Relaxed structures: C2/c BiO2(100) on P63/mmc WSe2(0001)

2 cells of BiO2(100) on 6 of WSe2(0001), with [001] along [1-100]; the film is strained by +2.7% and −4.2% in the plane and +1.5% along its normal. The learned potential PET-MAD placed the film on the substrate, for up to three pairs of terminations. DFT then relaxed up to 6 Å on each side of the interface, with the rest of the substrate held and the rest of the film rigid, and the same atoms of each slab alone.

The strained slab of C2/c BiO2(100) alone (32 Bi and 64 O atoms), relaxed in r2SCAN+rVV10:
96
Lattice="0 5.7146 0 -9.8979 0 0 0 0 35.84" pbc="T T F"
Bi -9.244 0.703 6.659
Bi -4.295 0.703 6.659
O -8.309 2.577 7.089
O -3.36 2.577 7.089
O -7.402 5.581 7.177
O -2.454 5.581 7.177
O -5.548 1.754 8.203
O -0.598 1.754 8.204
O -9.861 4.896 8.282
O -4.913 4.896 8.281
Bi -8.974 3.073 8.956
Bi -4.026 3.073 8.956
Bi -6.638 0.151 9.06
Bi -1.688 0.151 9.06
O -8.095 1.384 9.907
O -3.146 1.385 9.906
O -7.443 4.147 9.887
O -2.495 4.147 9.886
O -9.845 3.445 10.819
O -4.897 3.445 10.818
O -5.777 0.564 10.911
O -0.827 0.564 10.91
Bi -6.468 2.478 11.975
Bi -1.518 2.478 11.975
Bi -9.11 5.332 11.974
Bi -4.161 5.332 11.974
O -9.806 1.561 13.066
O -4.857 1.561 13.066
O -5.77 4.416 13.068
O -0.821 4.416 13.068
O -7.441 0.914 14.108
O -2.492 0.914 14.108
O -8.136 3.77 14.108
O -3.187 3.77 14.108
Bi -9.027 2.054 14.947
Bi -4.078 2.054 14.947
Bi -6.551 4.912 14.948
Bi -1.602 4.912 14.948
O -4.968 0.339 15.789
O -0.019 0.339 15.789
O -5.664 3.194 15.785
O -0.715 3.194 15.785
O -8.25 2.546 16.83
O -3.301 2.546 16.83
O -7.333 5.409 16.826
O -2.384 5.409 16.826
Bi -6.636 1.633 17.92
Bi -1.687 1.633 17.92
Bi -8.942 4.494 17.921
Bi -3.993 4.494 17.921
O -8.245 0.718 19.014
O -3.296 0.718 19.014
O -7.332 3.577 19.012
O -2.383 3.577 19.012
O -5.662 0.071 20.054
O -0.713 0.071 20.054
O -4.966 2.93 20.055
O -0.017 2.93 20.055
Bi -9.025 1.213 20.894
Bi -4.076 1.213 20.894
Bi -6.552 4.07 20.893
Bi -1.603 4.07 20.893
O -7.442 2.355 21.735
O -2.494 2.355 21.735
O -8.138 5.21 21.731
O -3.189 5.21 21.731
O -9.808 1.71 22.772
O -4.859 1.71 22.772
O -5.775 4.562 22.776
O -0.826 4.562 22.776
Bi -6.468 0.795 23.867
Bi -1.518 0.795 23.867
Bi -9.11 3.649 23.866
Bi -4.161 3.649 23.866
O -9.8 5.565 24.938
O -4.851 5.565 24.938
O -5.736 2.682 25.028
O -0.787 2.682 25.028
O -7.477 4.754 25.935
O -2.528 4.754 25.935
O -8.141 1.996 25.976
O -3.192 1.996 25.976
Bi -8.938 0.263 26.789
Bi -3.99 0.263 26.789
Bi -6.594 3.066 26.89
Bi -1.645 3.066 26.89
O -5.726 1.227 27.562
O -0.777 1.227 27.562
O -5.071 4.373 27.651
O -0.122 4.373 27.651
O -8.188 0.536 28.688
O -3.239 0.536 28.688
O -7.267 3.556 28.764
O -2.318 3.556 28.764
Bi -6.326 5.429 29.204
Bi -1.377 5.429 29.204
